Relaxed structures: Pnma TiSi(210) on Fddd TiGe2(111)

2 cells of TiSi(210) on 4 of TiGe2(111), with [001] along [1-10]; the film is strained by +0.2% and −0.4% in the plane and +0.2% along its normal. The learned potential PET-MAD placed the film on the substrate, for up to three pairs of terminations. DFT then relaxed up to 6 Å on each side of the interface, with the rest of the substrate held and the rest of the film rigid, and the same atoms of each slab alone.

The interface (48 Ge, 40 Si and 64 Ti atoms), relaxed in r2SCAN+rVV10:
152
Lattice="4.9729 0 0 0.0858 19.5078 0 0 0 35.84" pbc="T T F"
Ge 1.297 2.634 6.528
Ge 2.562 7.51 6.528
Ge 3.826 12.387 6.528
Ge 0.118 17.264 6.528
Ge 2.732 0.472 7.169
Ge 3.997 5.349 7.169
Ge 0.288 10.226 7.169
Ge 1.553 15.103 7.169
Ti 3.845 2.826 7.592
Ti 0.136 7.703 7.592
Ti 1.401 12.58 7.592
Ti 2.666 17.457 7.592
Ti 1.393 4.829 8.48
Ti 2.658 9.706 8.48
Ti 3.923 14.583 8.48
Ti 0.214 19.46 8.48
Ge 1.385 2.207 8.976
Ge 2.65 7.083 8.976
Ge 3.914 11.96 8.976
Ge 0.206 16.837 8.976
Ge 3.841 4.207 9.781
Ge 0.133 9.084 9.781
Ge 1.398 13.961 9.781
Ge 2.663 18.838 9.781
Ge 3.865 1.59 10.13
Ge 0.157 6.467 10.13
Ge 1.422 11.344 10.13
Ge 2.687 16.221 10.13
Ge 1.351 3.561 11.144
Ge 2.616 8.438 11.144
Ge 3.881 13.315 11.144
Ge 0.172 18.192 11.144
Ti 1.341 0.946 11.427
Ti 2.606 5.823 11.427
Ti 3.871 10.7 11.427
Ti 0.162 15.577 11.427
Ti 3.822 2.9 12.402
Ti 0.077 7.777 12.409
Ti 1.352 12.648 12.419
Ti 2.656 17.525 12.414
Ge 3.786 0.319 12.769
Ge 0.063 5.198 12.75
Ge 1.302 10.069 12.767
Ge 2.589 14.934 12.777
Ge 1.322 2.213 13.674
Ge 2.521 7.092 13.669
Ge 3.776 11.957 13.7
Ge 0.132 16.822 13.712
Ge 2.55 4.516 14.004
Ge 1.372 19.12 14.028
Ge 3.786 9.347 14.056
Ge 0.097 14.188 14.103
Ge 3.824 1.65 15.089
Ge 4.99 6.512 15.072
Ge 1.249 11.375 15.073
Ge 2.624 16.26 15.067
Ti 0.064 3.898 15.216
Ti 1.278 8.727 15.241
Ti 3.835 18.52 15.248
Ti 2.539 13.585 15.301
Ti 1.369 0.992 16.259
Ti 2.393 5.901 16.254
Ti 3.639 10.715 16.265
Ti 0.208 15.533 16.303
Ge 2.418 3.342 16.542
Ge 1.266 17.923 16.607
Ge 3.676 8.113 16.665
Ge 4.897 12.918 16.837
Ge 4.169 0.321 17.398
Ge 4.538 5.085 17.374
Ge 0.826 9.97 17.353
Ge 2.956 15.012 17.365
Si 2.463 11.693 18.543
Si 1.329 6.767 18.602
Si 2.423 1.887 18.655
Si 1.293 16.541 18.656
Ti 1.332 4.217 18.939
Ti 2.547 9.104 18.944
Ti 1.236 13.985 18.972
Ti 2.474 18.853 18.95
Ti 3.717 6.289 19.43
Ti 4.962 11.17 19.402
Ti 0.046 1.378 19.519
Si 3.88 3.652 19.505
Si 4.961 8.536 19.48
Si 3.788 13.445 19.509
Ti 3.786 16.012 19.514
Si 4.887 18.309 19.53
Si 2.439 4.595 21.189
Si 1.375 9.487 21.178
Si 2.425 14.366 21.204
Si 1.379 19.224 21.208
Ti 2.472 2.009 21.314
Ti 1.291 6.9 21.263
Ti 2.498 11.789 21.251
Ti 1.303 16.654 21.304
Ti 0.026 4.034 21.816
Ti 3.783 8.896 21.805
Ti 4.989 13.775 21.817
Ti 3.792 18.672 21.834
Si 4.865 1.467 22.008
Si 3.865 6.34 21.971
Si 4.9 11.219 21.96
Si 3.877 16.098 22.005
Si 1.345 2.43 23.611
Si 2.407 7.306 23.588
Si 1.384 12.181 23.588
Si 2.439 17.062 23.611
Ti 2.471 4.741 23.749
Ti 2.514 14.495 23.749
Ti 1.29 9.62 23.75
Ti 1.333 19.374 23.75
Ti 3.743 1.847 24.247
Ti 4.972 6.723 24.245
Ti 3.786 11.601 24.247
Ti 5.014 16.477 24.245
Si 4.877 4.165 24.389
Si 3.856 9.041 24.389
Si 4.92 13.919 24.389
Si 3.899 18.795 24.389
Si 2.348 0.206 26.006
Si 1.378 5.08 26.006
Si 2.391 9.96 26.006
Si 1.421 14.834 26.006
Ti 1.232 2.528 26.186
Ti 2.505 7.405 26.183
Ti 1.275 12.282 26.186
Ti 2.548 17.159 26.183
Ti 3.769 4.502 26.7
Ti 4.97 9.378 26.698
Ti 3.812 14.255 26.7
Ti 5.012 19.132 26.698
Si 3.764 1.94 26.783
Si 4.946 6.819 26.784
Si 3.807 11.694 26.783
Si 4.989 16.572 26.784
Ti 2.447 0.271 28.506
Ti 1.276 5.149 28.509
Ti 2.49 10.025 28.506
Ti 1.319 14.903 28.509
Si 2.443 2.852 28.648
Si 1.306 7.729 28.648
Si 2.486 12.605 28.648
Si 1.349 17.483 28.648
Ti 4.978 2.243 28.93
Ti 3.74 7.123 28.933
Ti 5.021 11.997 28.93
Ti 3.783 16.877 28.933
Si 3.85 4.616 29.367
Si 4.885 9.492 29.37
Si 3.893 14.37 29.367
Si 4.927 19.246 29.37

The strained slab of Pnma TiSi(210) alone (40 Si and 40 Ti atoms), relaxed in r2SCAN+rVV10:
80
Lattice="4.9729 0 0 0.0858 19.5078 0 0 0 24" pbc="T T F"
Si 2.34 1.872 6.643
Si 1.382 6.749 6.643
Si 2.383 11.626 6.643
Si 1.425 16.503 6.643
Ti 1.219 4.239 7.048
Ti 2.516 9.114 7.046
Ti 1.262 13.993 7.048
Ti 2.559 18.868 7.046
Si 3.766 3.639 7.317
Si 4.941 8.516 7.321
Si 3.808 13.392 7.317
Si 4.984 18.27 7.321
Ti 4.926 1.335 7.483
Ti 3.767 6.213 7.485
Ti 4.968 11.089 7.483
Ti 3.81 15.966 7.485
Si 2.449 4.571 9.189
Si 1.298 9.447 9.191
Si 2.491 14.324 9.189
Si 1.341 19.201 9.191
Ti 2.445 2 9.308
Ti 1.272 6.878 9.311
Ti 2.488 11.753 9.308
Ti 1.315 16.631 9.311
Ti 4.977 3.989 9.792
Ti 3.738 8.867 9.794
Ti 5.02 13.743 9.791
Ti 3.781 18.621 9.794
Si 4.838 1.431 9.992
Si 3.849 6.306 9.992
Si 4.881 11.185 9.992
Si 3.892 16.06 9.992
Si 1.332 2.375 11.606
Si 2.394 7.253 11.607
Si 1.375 12.129 11.606
Si 2.437 17.007 11.607
Ti 2.461 4.682 11.749
Ti 2.504 14.436 11.749
Ti 1.281 9.562 11.75
Ti 1.324 19.316 11.75
Ti 3.734 1.788 12.247
Ti 4.962 6.665 12.245
Ti 3.777 11.542 12.247
Ti 5.005 16.419 12.245
Si 4.867 4.106 12.389
Si 3.847 8.983 12.389
Si 4.91 13.86 12.389
Si 3.89 18.736 12.389
Si 2.338 0.147 14.005
Si 1.369 5.021 14.006
Si 2.381 9.901 14.005
Si 1.411 14.775 14.006
Ti 1.223 2.469 14.185
Ti 2.496 7.346 14.183
Ti 1.266 12.223 14.185
Ti 2.539 17.1 14.183
Ti 3.759 4.443 14.7
Ti 4.96 9.319 14.698
Ti 3.802 14.197 14.7
Ti 5.003 19.073 14.698
Si 3.755 1.882 14.783
Si 4.936 6.76 14.784
Si 3.798 11.635 14.783
Si 4.979 16.514 14.784
Ti 2.437 0.212 16.506
Ti 1.267 5.09 16.509
Ti 2.48 9.966 16.506
Ti 1.31 14.844 16.509
Si 2.433 2.793 16.648
Si 1.296 7.67 16.648
Si 2.476 12.547 16.648
Si 1.339 17.424 16.648
Ti 4.969 2.184 16.93
Ti 3.731 7.064 16.933
Ti 5.012 11.938 16.93
Ti 3.774 16.818 16.933
Si 3.841 4.558 17.367
Si 4.875 9.433 17.37
Si 3.884 14.312 17.367
Si 4.918 19.187 17.37
